Relaxed crystal structures

Sb2AsSe2 (C2/m), relaxed in r2SCAN+D4:
{"group": "C2/m", "cell": {"a": 11.184, "b": 4.033, "c": 13.042, "beta": 114.33}, "sites": [["Sb", "4i", 0.0884, 0, 0.3982], ["Sb", "4i", 0.289, 0, 0.8372], ["As", "4i", 0.1142, 0, 0.0122], ["Se", "4i", 0.3283, 0, 0.4217], ["Se", "4i", 0.4795, 0, 0.7694]]}

Bi2AsS2 (C2/m), relaxed in r2SCAN+D4:
{"group": "C2/m", "cell": {"a": 10.868, "b": 4.059, "c": 12.747, "beta": 112.89}, "sites": [["Bi", "4i", 0.088, 0, 0.3976], ["Bi", "4i", 0.2746, 0, 0.8336], ["As", "4i", 0.115, 0, 0.009], ["S", "4i", 0.332, 0, 0.422], ["S", "4i", 0.4725, 0, 0.7627]]}

Sb3Se2 (C2/m), relaxed in r2SCAN+D4:
{"group": "C2/m", "cell": {"a": 11.621, "b": 4.168, "c": 13.225, "beta": 114.98}, "sites": [["Sb", "4i", 0.0956, 0, 0.3999], ["Sb", "4i", 0.277, 0, 0.8229], ["Sb", "4i", 0.1264, 0, 0.0119], ["Se", "4i", 0.328, 0, 0.4259], ["Se", "4i", 0.466, 0, 0.7629]]}

Sb3S2 (C2/m), relaxed in r2SCAN+D4:
{"group": "C2/m", "cell": {"a": 11.527, "b": 4.074, "c": 12.829, "beta": 115.61}, "sites": [["Sb", "4i", 0.0994, 0, 0.4001], ["Sb", "4i", 0.2711, 0, 0.816], ["Sb", "4i", 0.1266, 0, 0.0106], ["S", "4i", 0.3232, 0, 0.4306], ["S", "4i", 0.4512, 0, 0.7562]]}

Sb2AsTe2 (C2/m), relaxed in r2SCAN+D4:
{"group": "C2/m", "cell": {"a": 11.858, "b": 4.179, "c": 13.904, "beta": 116.44}, "sites": [["Sb", "4i", 0.0821, 0, 0.3961], ["Sb", "4i", 0.3066, 0, 0.8399], ["As", "4i", 0.1102, 0, 0.0175], ["Te", "4i", 0.3277, 0, 0.4167], ["Te", "4i", 0.5053, 0, 0.7814]]}

Sb3Te2 (C2/m), relaxed in r2SCAN+D4:
{"group": "C2/m", "cell": {"a": 12.015, "b": 4.318, "c": 13.804, "beta": 113.91}, "sites": [["Sb", "4i", 0.0913, 0, 0.4015], ["Sb", "4i", 0.2899, 0, 0.8333], ["Sb", "4i", 0.1233, 0, 0.0125], ["Te", "4i", 0.3304, 0, 0.4168], ["Te", "4i", 0.486, 0, 0.77]]}

Bi2AsSe2 (C2/m), relaxed in r2SCAN+D4:
{"group": "C2/m", "cell": {"a": 11.156, "b": 4.141, "c": 13.138, "beta": 112.67}, "sites": [["Bi", "4i", 0.0865, 0, 0.3972], ["Bi", "4i", 0.2816, 0, 0.8406], ["As", "4i", 0.1124, 0, 0.0084], ["Se", "4i", 0.3347, 0, 0.4179], ["Se", "4i", 0.4835, 0, 0.7691]]}

BiSb2Se2 (C2/m), relaxed in r2SCAN+D4:
{"group": "C2/m", "cell": {"a": 11.783, "b": 4.214, "c": 13.812, "beta": 118.96}, "sites": [["Sb", "4i", 0.0928, 0, 0.3955], ["Sb", "4i", 0.2722, 0, 0.8046], ["Bi", "4i", 0.1385, 0, 0.0241], ["Se", "4i", 0.331, 0, 0.4359], ["Se", "4i", 0.4686, 0, 0.7663]]}

BiSb2Se2 (C2/m), no spin, relaxed in r2SCAN+D4:
{"group": "C2/m", "cell": {"a": 24.454, "b": 4.187, "c": 6.141, "beta": 106.81}, "sites": [["Bi", "4i", 0.024, 0, 0.2542], ["Sb", "4i", 0.1874, 0, 0.7929], ["Sb", "4i", 0.39, 0, 0.7328], ["Se", "4i", 0.2326, 0, 0.2294], ["Se", "4i", 0.3908, 0, 0.1605]]}
